Relaxed structures: Fm-3m CaSe(100) on Fm-3m PbS(100)

5 cells of CaSe(100) on 5 of PbS(100), with [03-1] along [01-3]; the film is strained by +0.4% and +0.4% in the plane and +0.1% along its normal. The learned potential PET-MAD placed the film on the substrate, for up to three pairs of terminations. DFT then relaxed up to 6 Å on each side of the interface, with the rest of the substrate held and the rest of the film rigid, and the same atoms of each slab alone.

The interface (35 Ca, 40 Pb, 40 S and 35 Se atoms), relaxed in r2SCAN+rVV10:
150
Lattice="4.2033 8.4066 0 -8.4066 4.2033 0 0 0 56" pbc="T T F"
Pb -2.097 2.104 7.104
Pb -6.3 6.307 7.104
Pb -2.097 6.307 7.104
Pb 2.106 6.307 7.104
Pb -2.097 10.511 7.104
S -8.4 4.211 7.151
S -4.197 4.211 7.151
S 0.006 4.211 7.151
S -4.197 8.414 7.151
S 0.006 8.414 7.151
S -2.096 2.099 9.882
Pb -4.201 4.201 9.925
Pb 0.003 4.201 9.925
S -6.3 6.302 9.882
S -2.096 6.302 9.882
S 2.107 6.302 9.882
Pb -4.201 8.404 9.925
Pb 0.003 8.404 9.925
S -2.096 10.505 9.882
Pb -4.201 12.607 9.925
S 0 0 13.034
Pb -2.102 2.102 13.034
S -4.203 4.203 13.034
S 0 4.203 13.034
Pb -6.305 6.305 13.034
Pb -2.102 6.305 13.034
Pb 2.102 6.305 13.034
S -4.203 8.407 13.034
S 0 8.407 13.034
Pb -2.102 10.508 13.034
Pb 0 0 16.006
S -2.102 2.102 16.006
Pb -4.203 4.203 16.006
Pb 0 4.203 16.006
S -6.305 6.305 16.006
S -2.102 6.305 16.006
S 2.102 6.305 16.006
Pb -4.203 8.407 16.006
Pb 0 8.407 16.006
S -2.102 10.508 16.006
S 0 0 18.979
Pb -2.102 2.102 18.979
S -4.203 4.203 18.979
S 0 4.203 18.979
Pb -6.305 6.305 18.979
Pb -2.102 6.305 18.979
Pb 2.102 6.305 18.979
S -4.203 8.407 18.979
S 0 8.407 18.979
Pb -2.102 10.508 18.979
Pb 0 0 21.951
S -2.102 2.102 21.951
Pb -4.203 4.203 21.951
Pb 0 4.203 21.951
S -6.305 6.305 21.951
S -2.102 6.305 21.951
S 2.102 6.305 21.951
Pb -4.203 8.407 21.951
Pb 0 8.407 21.951
S -2.102 10.508 21.951
S -0.002 4.192 24.942
Pb -2.084 2.114 25.022
Pb -6.327 6.324 25.028
Pb -2.084 6.272 25.019
Pb 2.068 6.277 25.026
Pb -2.102 10.495 24.991
S -4.236 4.184 25.088
S -4.187 8.405 25.096
S -0.012 8.42 25.08
S -4.198 12.575 25.106
S -2.043 2.08 27.805
S -2.12 6.225 27.795
S 2.023 6.32 27.816
S -6.285 6.362 27.826
Pb -0.004 4.178 27.892
Pb -4.342 4.275 27.877
Pb -4.061 8.316 27.882
Pb 0.086 8.535 27.882
Pb -4.279 12.455 27.88
S -2.11 10.492 27.978
Ca -2.094 10.398 31.042
Se 0.008 4.09 31.064
Se -5.855 4.907 31.129
Se -2.53 7.473 31.131
Se 0.831 9.949 31.126
Se -5.009 10.827 31.134
Ca -0.438 1.151 31.205
Ca -2.926 4.536 31.201
Ca 0.467 7.022 31.187
Ca -5.461 7.834 31.188
Se -0.413 1.158 34.086
Ca 0.012 4.088 34.09
Se -2.917 4.508 34.085
Ca -5.87 4.904 34.07
Se 0.435 7.014 34.082
Ca -2.513 7.473 34.067
Se -5.468 7.864 34.082
Ca 0.828 9.965 34.069
Se -2.09 10.392 34.077
Ca -5.01 10.811 34.068
Ca -0.409 1.143 37.028
Se 0.011 4.086 37.028
Ca -2.931 4.506 37.028
Se -5.874 4.926 37.028
Ca 0.431 7.028 37.028
Se -2.511 7.448 37.028
Ca -5.453 7.869 37.028
Se 0.852 9.97 37.028
Ca -2.091 10.391 37.028
Se -5.033 10.811 37.028
Se -0.409 1.143 39.991
Ca 0.011 4.086 39.991
Se -2.931 4.506 39.991
Ca -5.874 4.926 39.991
Se 0.431 7.028 39.991
Ca -2.511 7.448 39.991
Se -5.453 7.869 39.991
Ca 0.852 9.97 39.991
Se -2.091 10.391 39.991
Ca -5.033 10.811 39.991
Ca -0.409 1.143 42.954
Se 0.011 4.086 42.954
Ca -2.931 4.506 42.954
Se -5.874 4.926 42.954
Ca 0.431 7.028 42.954
Se -2.511 7.448 42.954
Ca -5.453 7.869 42.954
Se 0.852 9.97 42.954
Ca -2.091 10.391 42.954
Se -5.033 10.811 42.954
Se -0.408 1.144 45.888
Ca 0.015 4.087 45.929
Se -2.93 4.506 45.888
Ca -5.869 4.927 45.929
Se 0.433 7.028 45.888
Ca -2.507 7.449 45.929
Se -5.452 7.869 45.888
Ca 0.856 9.971 45.929
Se -2.089 10.391 45.888
Ca -5.029 10.812 45.929
Ca -0.405 1.144 48.777
Ca -2.927 4.507 48.777
Ca 0.436 7.029 48.777
Ca -5.449 7.869 48.777
Ca -2.086 10.391 48.777
Se 0.015 4.087 48.89
Se -5.87 4.928 48.89
Se -2.507 7.45 48.89
Se 0.856 9.972 48.89
Se -5.029 10.812 48.89

The strained slab of Fm-3m CaSe(100) alone (35 Ca and 35 Se atoms), relaxed in r2SCAN+rVV10:
70
Lattice="4.2033 8.4066 0 -8.4066 4.2033 0 0 0 32" pbc="T T F"
Se 0.013 4.084 7.101
Se -5.872 4.923 7.1
Se -2.509 7.446 7.103
Se 0.854 9.968 7.101
Se -5.032 10.809 7.102
Ca -0.407 1.141 7.215
Ca -2.928 4.503 7.215
Ca 0.435 7.025 7.215
Ca -5.451 7.865 7.215
Ca -2.089 10.388 7.215
Se -0.41 1.141 10.104
Ca 0.012 4.082 10.062
Se -2.933 4.503 10.104
Ca -5.873 4.923 10.063
Se 0.431 7.026 10.103
Ca -2.51 7.445 10.061
Se -5.454 7.866 10.103
Ca 0.854 9.967 10.063
Se -2.091 10.389 10.104
Ca -5.031 10.807 10.062
Ca -0.411 1.141 13.038
Se 0.009 4.083 13.038
Ca -2.933 4.503 13.038
Se -5.875 4.924 13.038
Ca 0.43 7.025 13.038
Se -2.513 7.446 13.038
Ca -5.455 7.866 13.038
Se 0.85 9.968 13.038
Ca -2.092 10.388 13.038
Se -5.035 10.808 13.038
Se -0.411 1.141 16
Ca 0.009 4.083 16
Se -2.933 4.503 16
Ca -5.875 4.924 16
Se 0.43 7.025 16
Ca -2.513 7.446 16
Se -5.455 7.866 16
Ca 0.85 9.968 16
Se -2.092 10.388 16
Ca -5.035 10.808 16
Ca -0.411 1.141 18.963
Se 0.009 4.083 18.963
Ca -2.933 4.503 18.963
Se -5.875 4.924 18.963
Ca 0.43 7.025 18.963
Se -2.513 7.446 18.963
Ca -5.455 7.866 18.963
Se 0.85 9.968 18.963
Ca -2.092 10.388 18.963
Se -5.035 10.808 18.963
Se -0.41 1.141 21.897
Ca 0.014 4.084 21.939
Se -2.932 4.504 21.897
Ca -5.871 4.925 21.939
Se 0.431 7.026 21.897
Ca -2.508 7.447 21.939
Se -5.454 7.867 21.897
Ca 0.854 9.969 21.939
Se -2.091 10.389 21.897
Ca -5.03 10.809 21.939
Ca -0.406 1.141 24.787
Ca -2.928 4.504 24.787
Ca 0.434 7.026 24.787
Ca -5.45 7.867 24.787
Ca -2.088 10.389 24.787
Se 0.014 4.084 24.9
Se -5.871 4.925 24.9
Se -2.508 7.447 24.9
Se 0.854 9.969 24.9
Se -5.03 10.81 24.9
